Relaxed structures from a DFT study of interstitial H in amorphous In-Ga-Zn oxide (In:Ga:Zn = 2:1:1)

They can include metastable forms and reference structures, such as a clean host or a free molecule. Learned potentials proposed many of the starting structures, and made any amorphous part.

A periodic cell (Ga18HIn36O99Zn18, charge +1), relaxed in r2SCAN:
172
Lattice="13.1053 0 0 0 13.1053 0 0 0 13.1053" pbc="T T T"
O 4.916 11.355 0.052
O 2.212 2.107 0.219
O 2.293 5.438 0.296
O 10.52 6.796 0.29
O 8.983 4.366 0.415
In 11.121 4.662 0.443
In 2.807 11.025 0.416
Zn 12.037 11.883 0.426
In 8.608 0.052 0.545
O 12.394 1.038 0.54
O 6.509 0.478 0.592
Ga 1.101 0.688 0.645
H 10.828 9.657 0.732
In 8.083 6.309 0.772
In 4.353 5.598 0.893
O 7.641 8.343 1.041
In 5.709 2.364 1.059
O 1.838 9.324 1.198
In 1.059 6.893 1.306
Ga 8.42 9.995 1.326
O 4.793 8.755 1.525
O 10.37 12.463 1.499
O 12.597 5.532 1.689
O 6.195 6.017 1.988
In 5.473 12.077 1.994
In 11.002 1.354 2.112
O 8.91 1.58 2.075
O 12.721 11.282 2.101
O 10.03 9.603 2.174
O 4.382 1.269 2.272
In 2.625 2.569 2.273
O 10.935 3.475 2.344
Ga 0.437 9.725 2.328
O 1.582 0.371 2.416
O 12.703 8.126 2.39
O 3.559 11.213 2.428
O 6.874 3.125 2.55
In 10.71 7.587 2.496
O 7.073 10.623 2.489
In 8.87 3.825 2.566
O 3.937 4.23 2.569
O 2.667 7.018 2.633
O 9.202 6.083 2.711
In 6.357 8.229 2.743
O 0.597 2.854 2.812
In 3.239 9.017 2.917
In 10.969 11.359 3.249
In 12.603 4.423 3.434
Zn 7.604 1.406 3.551
O 6.326 13.102 3.622
Zn 2.299 12.046 3.679
In 5.864 4.461 3.805
Zn 3.102 5.573 3.758
O 11.584 0.465 3.917
O 1.498 9.89 3.92
In 0.475 1.161 4.125
Ga 4.627 1.156 4.156
Zn 7.58 11.575 4.168
O 4.779 9.046 4.348
O 2.742 2.056 4.394
O 7.944 4.477 4.624
O 6.944 7.548 4.568
O 9.431 11.63 4.61
O 10.303 7.891 4.656
O 3.923 12.675 4.842
O 4.692 5.773 4.862
In 8.671 6.474 4.869
O 8.754 1.656 5.029
O 5.495 2.572 4.995
O 1.692 5.019 4.994
O 11.571 5.101 5.04
O 11.969 10.45 4.999
Zn 10.051 0.31 5.274
Ga 0.359 9.382 5.316
O 1.133 12.614 5.262
Ga 5.085 7.499 5.429
Zn 4.741 10.81 5.356
Ga 2.016 3.265 5.594
O 0.341 7.526 5.577
O 0.236 2.675 5.653
Zn 10.325 9.653 5.7
O 6.6 11.02 5.724
O 3.127 7.713 6.103
Ga 1.809 6.461 6.2
In 8.144 3.143 6.321
In 11.515 6.883 6.265
In 11.975 3.836 6.672
In 2.833 12.843 6.688
O 9.523 6.315 6.833
O 3.536 10.885 6.833
In 12.851 12.108 6.85
Zn 4.902 2.519 6.885
O 10.975 0.064 6.992
O 0.741 10.185 6.964
O 2.953 2.921 7.074
O 5.764 7.352 7.088
O 10.061 3.243 7.202
O 9.342 10.352 7.223
Ga 7.531 10.709 7.193
O 11.208 8.636 7.373
In 2.575 9.184 7.494
O 6.816 2.031 7.559
O 1.126 0.356 7.823
O 4.416 0.617 7.828
O 2.072 5.41 7.849
Zn 6.286 0.227 7.933
O 7.491 4.638 7.856
O 12.288 5.563 7.896
Zn 5.779 5.671 7.897
Zn 10.678 1.713 8.116
O 1.005 7.917 8.314
O 7.736 12.22 8.302
O 4.94 3.998 8.395
Ga 8.942 5.608 8.426
O 7.076 9.563 8.544
O 12.405 2.769 8.612
Zn 5.489 8.502 8.571
In 10.028 11.999 8.589
Ga 3.081 3.962 8.668
In 9.564 8.755 8.765
In 12.64 9.322 8.792
O 12.121 11.41 8.81
Ga 0.746 6.221 8.86
Ga 0.765 1.683 9.039
Zn 6.655 3.25 9.103
O 3.81 9.206 9.151
O 8.368 7.183 9.31
Zn 3.486 0.638 9.566
O 10 0.796 9.646
O 2.353 2.444 9.659
O 5.569 6.73 9.711
In 11.685 4.324 9.924
O 9.716 4.787 9.886
O 9.372 10.544 10.047
O 2.492 12.082 9.95
O 11.233 8.273 10.068
Ga 3.657 10.7 10.172
In 7.272 10.865 10.222
O 5.278 11.531 10.293
O 0.189 5.48 10.428
O 3.299 4.682 10.535
O 0.687 9.842 10.544
O 0.144 0.923 10.582
O 2.431 7.131 10.574
Ga 8.546 1.236 10.732
O 7.622 2.809 10.658
Ga 7.112 7.255 10.678
In 0.434 11.939 10.651
Ga 4.101 6.372 10.767
O 4.443 1.302 11.119
O 7.522 12.861 11.07
O 6.716 8.994 11.257
Ga 1.743 8.613 11.388
Zn 8.534 4.324 11.499
In 11.526 1.292 11.691
In 3.307 2.924 11.737
Zn 1.563 5.662 11.699
O 11.605 12.182 11.684
O 3.248 9.711 11.823
Zn 10.097 10.93 11.793
O 11.556 3.48 11.856
O 7.612 6.012 11.874
In 5.589 12.915 11.865
In 11.608 7.921 12.023
O 9.532 1.333 12.304
O 4.739 6.931 12.393
O 0.527 7.616 12.451
In 5.226 8.997 12.679
O 1.294 12.213 12.779
O 11.249 9.777 12.942
O 4.836 3.731 12.967
O 8.495 11.114 12.978

A periodic cell (Ga18HIn36O99Zn18, charge +1), relaxed in HSE06:
172
Lattice="13.1053 0 0 0 13.1053 0 0 0 13.1053" pbc="T T T"
O 4.893 11.367 0.066
O 2.197 2.134 0.236
O 2.347 5.504 0.289
O 10.529 6.796 0.291
O 8.992 4.383 0.401
In 11.121 4.67 0.426
In 2.801 11.025 0.425
Zn 12.017 11.895 0.456
In 8.612 0.069 0.577
O 6.514 0.473 0.589
O 12.393 1.053 0.563
Ga 1.101 0.703 0.669
In 8.107 6.323 0.744
H 10.795 9.672 0.736
In 4.408 5.54 0.834
In 5.705 2.335 1.073
O 7.655 8.339 1.064
O 1.823 9.343 1.203
In 1.059 6.896 1.293
Ga 8.395 10.009 1.331
O 4.777 8.73 1.514
O 10.367 12.489 1.531
O 12.658 5.47 1.613
O 6.21 6.005 1.938
In 5.47 12.059 1.995
In 11 1.365 2.135
O 8.913 1.602 2.086
O 12.695 11.255 2.112
O 10.003 9.62 2.179
O 4.361 1.28 2.268
In 2.616 2.579 2.291
O 10.922 3.487 2.324
O 12.662 8.109 2.342
Ga 0.417 9.702 2.338
O 1.562 0.383 2.441
O 3.556 11.21 2.432
O 6.871 3.137 2.531
In 8.858 3.839 2.529
O 3.938 4.237 2.54
In 10.667 7.627 2.506
O 7.058 10.644 2.48
O 9.203 6.087 2.697
O 2.533 7.076 2.729
In 6.333 8.163 2.712
O 0.606 2.865 2.867
In 3.226 9.024 2.911
In 10.955 11.354 3.259
In 12.581 4.437 3.382
O 6.312 0.009 3.6
Zn 7.597 1.423 3.57
Zn 3.106 5.59 3.716
Zn 2.286 12.05 3.684
In 5.855 4.432 3.806
O 11.593 0.498 3.925
O 1.478 9.886 3.919
Ga 4.615 1.15 4.145
In 0.475 1.17 4.158
Zn 7.567 11.576 4.169
O 4.764 9.027 4.334
O 2.75 2.059 4.398
O 6.947 7.546 4.539
O 7.941 4.469 4.611
O 9.421 11.659 4.597
O 10.29 7.86 4.658
O 4.707 5.79 4.804
O 3.917 12.676 4.841
In 8.656 6.464 4.854
O 11.939 10.375 4.947
O 5.481 2.569 4.974
O 1.74 5.011 5.001
O 11.636 5.089 5.032
O 8.734 1.64 5.057
Zn 10.062 0.315 5.279
Ga 0.348 9.376 5.316
O 1.121 12.624 5.293
Ga 5.086 7.497 5.417
Zn 4.735 10.788 5.358
Ga 2.031 3.264 5.601
O 0.347 7.525 5.623
O 0.272 2.648 5.713
Zn 10.339 9.614 5.731
O 6.594 11.01 5.725
O 3.132 7.705 6.136
Ga 1.828 6.446 6.188
In 8.182 3.157 6.319
In 11.517 6.865 6.257
In 11.998 3.828 6.665
In 2.847 12.834 6.683
O 9.536 6.267 6.794
O 3.49 10.867 6.8
Zn 4.91 2.534 6.879
In 12.885 12.13 6.914
O 10.999 0.042 6.997
O 0.709 10.181 6.966
O 2.979 2.942 7.078
O 5.767 7.35 7.069
O 10.099 3.209 7.17
O 9.337 10.323 7.236
Ga 7.531 10.697 7.189
O 11.201 8.596 7.405
O 6.819 2.058 7.53
In 2.543 9.178 7.494
O 4.423 0.598 7.82
Zn 6.312 0.249 7.887
O 1.163 0.357 7.853
O 7.518 4.645 7.854
O 2.073 5.416 7.854
O 12.293 5.552 7.879
Zn 5.808 5.68 7.903
Zn 10.707 1.698 8.122
O 7.744 12.218 8.267
O 4.951 4.016 8.408
Ga 8.959 5.632 8.414
O 0.998 7.935 8.378
Zn 5.461 8.502 8.547
O 7.031 9.585 8.544
O 12.414 2.768 8.627
In 10.019 11.994 8.576
Ga 3.093 3.969 8.674
Ga 0.73 6.217 8.839
In 9.586 8.773 8.803
In 12.631 9.326 8.814
O 12.108 11.4 8.823
Ga 0.774 1.685 9.059
Zn 6.675 3.255 9.088
O 3.788 9.229 9.129
O 8.372 7.208 9.287
Zn 3.496 0.621 9.562
O 9.979 0.776 9.624
O 2.359 2.45 9.666
O 5.577 6.745 9.705
In 11.701 4.314 9.928
O 9.751 4.819 9.863
O 9.348 10.561 10.045
O 2.484 12.077 9.975
O 11.23 8.315 10.112
Ga 3.644 10.695 10.182
In 7.249 10.87 10.203
O 5.263 11.514 10.323
O 0.204 5.466 10.413
O 0.127 0.917 10.585
O 7.66 2.808 10.633
O 3.312 4.673 10.555
O 2.463 7.14 10.597
O 0.688 9.858 10.56
Ga 8.546 1.216 10.727
Ga 7.116 7.279 10.666
In 0.442 11.944 10.691
Ga 4.118 6.363 10.763
O 7.487 12.863 11.03
O 4.424 1.269 11.139
O 6.711 9.003 11.273
Ga 1.739 8.613 11.38
Zn 8.55 4.337 11.468
In 11.534 1.289 11.72
In 3.312 2.896 11.736
Zn 1.585 5.671 11.688
O 11.617 12.186 11.709
O 11.535 3.474 11.849
O 7.655 6.04 11.848
O 3.246 9.706 11.832
Zn 10.084 10.953 11.792
In 5.587 12.901 11.874
In 11.612 7.942 12.055
O 9.534 1.287 12.293
O 4.796 6.907 12.374
O 0.525 7.623 12.444
In 5.2 8.979 12.669
O 1.315 12.238 12.802
O 11.209 9.782 12.949
O 4.856 3.68 12.952
O 8.5 11.148 13.003

A periodic cell (Ga18In36O99Zn18), relaxed in r2SCAN:
171
Lattice="13.1053 0 0 0 13.1053 0 0 0 13.1053" pbc="T T T"
O 4.894 11.361 0.068
O 2.167 2.075 0.222
O 2.31 5.447 0.273
O 10.535 6.771 0.347
O 8.966 4.366 0.431
In 11.103 4.653 0.445
In 2.801 11.032 0.431
Zn 11.815 11.568 0.447
O 12.368 1.084 0.548
O 6.488 0.5 0.573
In 8.565 13.095 0.631
Ga 1.041 0.645 0.659
In 8.019 6.308 0.83
In 4.375 5.588 0.874
Ga 9.01 9.827 0.918
In 5.714 2.389 1.075
O 7.812 8.395 1.05
O 1.857 9.313 1.212
In 1.05 6.868 1.284
O 10.34 12.391 1.54
O 12.659 5.443 1.64
O 4.923 8.709 1.567
O 6.225 5.789 1.904
In 5.443 12.153 2.016
In 10.999 1.315 2.109
O 8.918 1.538 2.089
O 12.666 11.185 2.091
O 4.375 1.261 2.269
In 2.61 2.547 2.259
O 10.922 3.453 2.346
O 1.559 0.328 2.421
O 12.715 8.071 2.412
Ga 0.454 9.673 2.362
O 3.559 11.199 2.44
In 10.691 7.626 2.502
O 9.896 9.594 2.525
O 7.044 10.817 2.473
O 6.895 3.071 2.588
In 8.87 3.827 2.585
O 3.912 4.208 2.554
O 2.667 7.01 2.607
O 9.226 6.065 2.738
O 0.599 2.834 2.837
In 6.596 8.787 2.804
In 3.297 8.985 2.886
In 10.939 11.339 3.325
In 12.581 4.403 3.413
Zn 7.629 1.421 3.595
O 6.294 0.09 3.684
In 5.872 4.493 3.75
Zn 3.109 5.57 3.738
Zn 2.299 12.018 3.696
O 11.612 0.463 3.917
O 1.514 9.859 3.937
In 0.494 1.148 4.141
Zn 7.612 11.666 4.138
Ga 4.633 1.183 4.172
O 2.738 2.043 4.395
O 4.79 9.111 4.352
O 6.975 7.631 4.459
O 7.906 4.531 4.647
O 10.356 7.837 4.695
O 9.421 11.789 4.664
O 4.713 5.814 4.813
In 8.661 6.507 4.854
O 3.912 12.69 4.854
O 8.851 1.823 4.981
O 5.462 2.625 5.005
O 1.728 5.015 5.006
O 11.597 5.057 5.054
O 11.977 10.448 5.055
Zn 10.085 0.424 5.275
Ga 5.162 7.529 5.345
Ga 0.376 9.367 5.339
O 1.135 12.594 5.277
Zn 4.739 10.854 5.367
Ga 2.03 3.26 5.597
O 0.359 7.511 5.604
O 6.621 10.942 5.631
O 0.26 2.649 5.684
Zn 10.37 9.56 5.727
O 3.152 7.722 6.102
Ga 1.849 6.459 6.202
In 8.154 3.209 6.336
In 11.534 6.835 6.279
In 11.988 3.8 6.688
In 2.834 12.848 6.705
O 9.515 6.316 6.836
Zn 4.91 2.541 6.89
O 3.555 10.899 6.866
In 12.848 12.098 6.859
O 10.994 0.112 6.992
O 5.808 7.342 7.026
O 0.757 10.178 6.982
O 2.953 2.916 7.088
Ga 7.525 10.684 7.123
O 9.327 10.279 7.176
O 10.063 3.263 7.258
O 11.238 8.594 7.395
In 2.583 9.181 7.489
O 6.835 2.059 7.554
O 1.122 0.353 7.833
O 4.433 0.626 7.835
Zn 6.307 0.255 7.932
O 7.487 4.66 7.885
O 2.092 5.419 7.86
O 12.296 5.54 7.905
Zn 5.766 5.677 7.874
Zn 10.665 1.724 8.169
O 7.764 12.231 8.164
O 1.008 7.916 8.347
O 4.943 4.003 8.405
Ga 8.935 5.638 8.441
Zn 5.465 8.479 8.516
O 6.992 9.606 8.498
In 9.989 12.006 8.492
O 12.403 2.76 8.632
Ga 3.081 3.958 8.683
In 9.584 8.744 8.76
In 12.643 9.319 8.818
O 12.078 11.394 8.788
Ga 0.747 6.213 8.864
Ga 0.755 1.668 9.058
Zn 6.666 3.26 9.118
O 3.794 9.164 9.158
O 8.33 7.218 9.297
Zn 3.492 0.608 9.566
O 9.993 0.764 9.667
O 2.34 2.437 9.673
O 5.549 6.735 9.695
In 11.669 4.314 9.938
O 9.719 4.853 9.91
O 9.31 10.564 9.937
O 2.478 12.056 9.924
O 11.219 8.301 10.103
Ga 3.624 10.659 10.18
In 7.218 10.863 10.178
O 5.228 11.507 10.307
O 0.212 5.423 10.417
O 3.299 4.681 10.544
O 0.106 0.902 10.587
O 2.4 7.125 10.619
O 0.679 9.849 10.565
Ga 8.53 1.224 10.748
O 7.659 2.83 10.663
Ga 7.087 7.266 10.684
In 0.453 11.937 10.691
Ga 4.086 6.392 10.77
O 7.41 12.901 10.892
O 4.416 1.282 11.121
O 6.702 9.006 11.252
Ga 1.704 8.605 11.431
Zn 8.537 4.356 11.521
Zn 10.042 10.995 11.63
In 11.498 1.242 11.726
In 3.276 2.894 11.745
Zn 1.571 5.605 11.685
O 11.637 12.104 11.733
O 11.488 3.446 11.849
O 3.227 9.697 11.841
O 7.622 6.048 11.889
In 5.569 12.9 11.867
In 11.504 8.02 12.101
O 9.499 1.212 12.323
O 4.748 6.954 12.385
O 0.443 7.682 12.484
In 5.24 9.027 12.708
O 1.325 12.217 12.759
O 4.811 3.701 12.95
O 8.429 11.168 12.875
O 10.678 9.707 12.983

A periodic cell (Ga18In36O99Zn18), relaxed in HSE06:
171
Lattice="13.1053 0 0 0 13.1053 0 0 0 13.1053" pbc="T T T"
O 4.877 11.376 0.083
O 2.158 2.1 0.241
O 2.347 5.504 0.27
O 10.559 6.774 0.342
O 8.976 4.385 0.409
In 11.106 4.664 0.426
In 2.803 11.033 0.445
Zn 11.778 11.543 0.469
In 8.575 0.005 0.638
O 6.495 0.49 0.577
O 12.37 1.113 0.569
Ga 1.04 0.663 0.686
In 4.414 5.528 0.823
In 8.016 6.311 0.808
Ga 9.006 9.822 0.91
In 5.705 2.354 1.087
O 7.821 8.385 1.06
O 1.849 9.336 1.221
In 1.048 6.87 1.28
O 12.694 5.404 1.588
O 4.907 8.705 1.558
O 10.336 12.41 1.562
O 6.236 5.763 1.867
In 5.443 12.13 2.02
In 10.998 1.32 2.124
O 8.924 1.556 2.085
O 12.643 11.161 2.103
O 4.355 1.269 2.267
In 2.601 2.559 2.28
O 10.91 3.462 2.321
O 1.538 0.345 2.448
O 12.686 8.062 2.375
Ga 0.442 9.656 2.374
O 3.555 11.2 2.449
In 8.86 3.834 2.532
O 3.908 4.218 2.531
In 10.669 7.641 2.5
O 9.893 9.596 2.512
O 7.013 10.795 2.497
O 6.895 3.077 2.563
O 9.226 6.065 2.717
O 2.553 7.063 2.693
In 6.579 8.775 2.787
O 0.608 2.851 2.889
In 3.284 8.991 2.886
In 10.927 11.327 3.331
In 12.555 4.412 3.368
Zn 7.621 1.44 3.598
O 6.287 0.095 3.655
In 5.872 4.481 3.733
Zn 3.117 5.589 3.711
Zn 2.289 12.031 3.702
O 11.616 0.495 3.921
O 1.496 9.857 3.941
In 0.488 1.161 4.172
Ga 4.624 1.181 4.161
Zn 7.593 11.659 4.15
O 4.78 9.096 4.344
O 2.742 2.048 4.4
O 6.986 7.636 4.438
O 7.909 4.522 4.626
O 9.412 11.797 4.643
O 10.346 7.809 4.688
O 4.734 5.828 4.765
In 8.654 6.495 4.828
O 3.908 12.696 4.855
O 8.815 1.785 5.013
O 5.45 2.628 4.978
O 1.775 5.011 5.019
O 11.653 5.047 5.046
O 11.952 10.395 5.024
Zn 10.091 0.416 5.276
Ga 5.176 7.526 5.332
Ga 0.364 9.362 5.341
O 1.123 12.608 5.305
Zn 4.728 10.837 5.371
Ga 2.042 3.262 5.605
O 0.359 7.511 5.645
O 0.288 2.631 5.737
O 6.606 10.959 5.655
Zn 10.376 9.527 5.753
O 3.151 7.717 6.136
Ga 1.861 6.449 6.198
In 8.185 3.222 6.327
In 11.53 6.82 6.267
In 12.005 3.796 6.683
In 2.841 12.845 6.699
O 9.523 6.269 6.795
O 3.506 10.887 6.838
Zn 4.915 2.564 6.876
In 12.872 12.111 6.908
O 11.011 0.092 6.991
O 5.806 7.346 7.014
O 0.73 10.173 6.985
O 2.974 2.936 7.094
Ga 7.521 10.678 7.134
O 10.093 3.233 7.222
O 9.315 10.253 7.189
O 11.225 8.557 7.422
O 6.831 2.086 7.522
In 2.553 9.178 7.491
O 4.435 0.609 7.827
O 1.15 0.348 7.861
Zn 6.328 0.276 7.879
O 7.509 4.665 7.878
O 2.085 5.422 7.872
O 12.296 5.531 7.89
Zn 5.791 5.687 7.88
O 7.771 12.236 8.143
Zn 10.69 1.708 8.164
O 4.948 4.023 8.416
Ga 8.95 5.657 8.423
O 0.998 7.932 8.404
Zn 5.44 8.482 8.5
O 6.95 9.631 8.507
In 9.979 12.001 8.478
O 12.41 2.76 8.648
Ga 3.088 3.964 8.689
Ga 0.725 6.211 8.847
In 9.603 8.761 8.794
In 12.634 9.327 8.832
O 12.051 11.377 8.78
Ga 0.76 1.667 9.075
Zn 6.682 3.265 9.099
O 3.776 9.192 9.14
O 8.34 7.237 9.278
Zn 3.505 0.596 9.562
O 9.969 0.746 9.636
O 2.341 2.443 9.681
O 5.556 6.749 9.693
In 11.683 4.306 9.942
O 9.749 4.873 9.881
O 9.289 10.578 9.938
O 2.479 12.058 9.959
O 11.218 8.345 10.137
Ga 3.62 10.659 10.193
In 7.201 10.866 10.177
O 5.223 11.493 10.341
O 0.209 5.432 10.413
O 0.091 0.892 10.591
O 7.689 2.824 10.636
O 3.306 4.671 10.563
O 2.432 7.137 10.639
O 0.683 9.868 10.576
Ga 8.532 1.206 10.735
Ga 7.094 7.284 10.672
In 0.475 11.943 10.749
Ga 4.101 6.38 10.77
O 7.395 12.897 10.889
O 4.402 1.254 11.141
O 6.697 9.01 11.269
Ga 1.706 8.61 11.422
Zn 8.549 4.365 11.489
Zn 10.041 11.009 11.625
In 3.277 2.867 11.747
Zn 1.588 5.622 11.674
In 11.511 1.242 11.755
O 11.478 3.445 11.844
O 11.651 12.107 11.757
O 7.654 6.068 11.866
O 3.23 9.694 11.852
In 5.57 12.891 11.88
In 11.518 8.032 12.12
O 9.509 1.181 12.302
O 4.792 6.926 12.375
O 0.45 7.694 12.482
In 5.215 9.002 12.7
O 1.351 12.243 12.788
O 4.824 3.65 12.94
O 8.443 11.187 12.9
O 10.666 9.709 12.974

A periodic cell (Ga18HIn36O99Zn18, charge +1), relaxed in r2SCAN:
172
Lattice="13.1053 0 0 0 13.1053 0 0 0 13.1053" pbc="T T T"
O 4.872 11.408 0.073
O 2.148 2.073 0.227
O 2.202 5.372 0.239
O 10.483 6.792 0.315
O 8.953 4.395 0.407
In 11.092 4.626 0.409
In 2.792 11.053 0.429
Zn 11.807 11.571 0.423
O 6.484 0.549 0.483
O 12.327 1.09 0.516
Ga 1.004 0.652 0.654
In 8.203 6.427 0.714
In 8.528 13.078 0.652
Ga 8.981 9.889 0.846
In 4.231 5.611 0.885
In 5.702 2.419 1.045
O 7.785 8.462 1.034
In 1.02 6.861 1.247
O 1.866 9.309 1.211
O 10.307 12.372 1.511
O 12.604 5.46 1.611
O 4.986 8.75 1.591
O 6.263 5.838 1.81
In 5.409 12.232 1.984
In 10.969 1.314 2.088
O 8.884 1.552 2.062
O 12.65 11.175 2.066
O 4.4 1.255 2.266
In 2.605 2.523 2.255
O 10.887 3.452 2.311
O 1.554 0.332 2.415
O 2.791 6.94 2.441
O 12.722 8.065 2.402
Ga 0.456 9.676 2.355
O 7.131 10.982 2.357
O 3.559 11.212 2.444
H 6.27 6.487 2.538
In 10.687 7.659 2.507
O 9.864 9.615 2.47
O 6.859 3.11 2.584
In 8.834 3.869 2.561
O 3.937 4.189 2.562
O 9.208 6.078 2.71
O 0.599 2.836 2.841
In 3.308 8.977 2.846
In 6.641 9.024 2.846
In 10.929 11.336 3.307
In 12.545 4.39 3.37
Zn 7.635 1.449 3.597
O 6.295 0.113 3.682
Zn 3.073 5.558 3.719
Zn 2.304 12.004 3.719
O 11.606 0.465 3.881
In 5.792 4.288 3.944
O 1.529 9.828 3.92
In 0.484 1.137 4.136
Zn 7.634 11.763 4.119
Ga 4.618 1.15 4.19
O 6.884 7.497 4.212
O 4.775 9.111 4.33
O 2.777 2.048 4.377
O 7.857 4.524 4.672
O 10.324 7.827 4.659
O 9.435 11.817 4.657
O 4.696 5.797 4.772
In 8.615 6.508 4.826
O 3.931 12.668 4.888
O 8.863 1.858 4.97
O 1.75 4.994 5.01
O 11.588 5.035 5.026
O 11.981 10.406 4.996
O 5.478 2.527 5.1
Zn 10.093 0.449 5.269
Ga 5.137 7.521 5.298
Ga 0.379 9.345 5.32
O 1.167 12.603 5.284
Zn 4.789 10.846 5.382
O 6.695 10.714 5.453
Ga 2.056 3.234 5.608
O 0.364 7.485 5.562
O 0.29 2.619 5.695
Zn 10.389 9.543 5.707
O 3.165 7.689 6.086
Ga 1.84 6.443 6.207
In 11.526 6.817 6.235
In 8.16 3.187 6.384
In 11.999 3.782 6.659
O 9.495 6.343 6.79
In 2.897 12.83 6.762
O 11.055 0.139 6.95
O 3.598 10.872 6.872
In 12.889 12.111 6.86
Zn 4.94 2.42 7.014
O 5.861 7.371 6.957
O 0.777 10.172 6.953
Ga 7.538 10.748 7.028
O 2.982 2.87 7.097
O 9.308 10.196 7.138
O 10.076 3.274 7.273
O 11.278 8.574 7.358
In 2.595 9.164 7.468
O 6.856 2.083 7.661
Zn 5.746 5.711 7.84
O 7.94 12.381 7.785
O 1.168 0.335 7.86
O 4.506 0.575 7.944
O 7.473 4.702 7.867
O 2.062 5.387 7.851
O 12.277 5.531 7.865
Zn 10.694 1.714 8.148
Zn 6.445 0.301 8.332
O 1.014 7.892 8.297
O 4.933 4.046 8.407
Ga 8.914 5.692 8.402
Zn 5.473 8.524 8.443
O 6.861 9.809 8.447
In 9.976 12.017 8.397
O 12.417 2.764 8.612
Ga 3.078 3.955 8.676
In 9.621 8.757 8.719
O 12.054 11.382 8.741
Ga 0.71 6.201 8.835
In 12.668 9.322 8.778
Ga 0.757 1.671 9.055
Zn 6.653 3.354 9.152
O 8.279 7.292 9.218
O 3.783 9.134 9.154
Zn 3.461 0.63 9.603
O 10.012 0.772 9.651
O 2.328 2.453 9.682
O 5.516 6.765 9.665
In 11.627 4.308 9.887
O 9.709 4.951 9.886
O 9.268 10.6 9.877
O 2.496 12.05 9.949
O 11.219 8.343 10.077
Ga 3.606 10.622 10.185
In 7.207 10.795 10.256
O 0.141 5.453 10.398
O 5.224 11.409 10.404
O 7.196 13.059 10.425
O 3.275 4.699 10.539
O 0.695 9.857 10.522
O 0.094 0.902 10.576
O 2.363 7.128 10.621
Ga 7.069 7.264 10.63
Ga 8.499 1.241 10.667
O 7.674 2.874 10.664
In 0.468 11.943 10.687
Ga 4.06 6.415 10.755
O 4.381 1.313 11.159
O 6.696 8.969 11.269
Ga 1.682 8.611 11.431
Zn 8.554 4.381 11.492
Zn 10.063 11.025 11.542
Zn 1.538 5.581 11.627
In 11.445 1.215 11.676
O 11.651 12.097 11.708
In 3.24 2.929 11.761
O 11.397 3.424 11.797
O 7.624 6.072 11.846
In 5.554 12.916 11.818
O 3.211 9.683 11.859
In 11.475 8.044 12.072
O 9.423 1.097 12.252
O 4.68 6.95 12.405
O 0.401 7.723 12.485
In 5.221 9.014 12.714
O 8.372 11.212 12.722
O 1.295 12.215 12.766
O 10.629 9.737 12.927
O 4.775 3.759 12.969
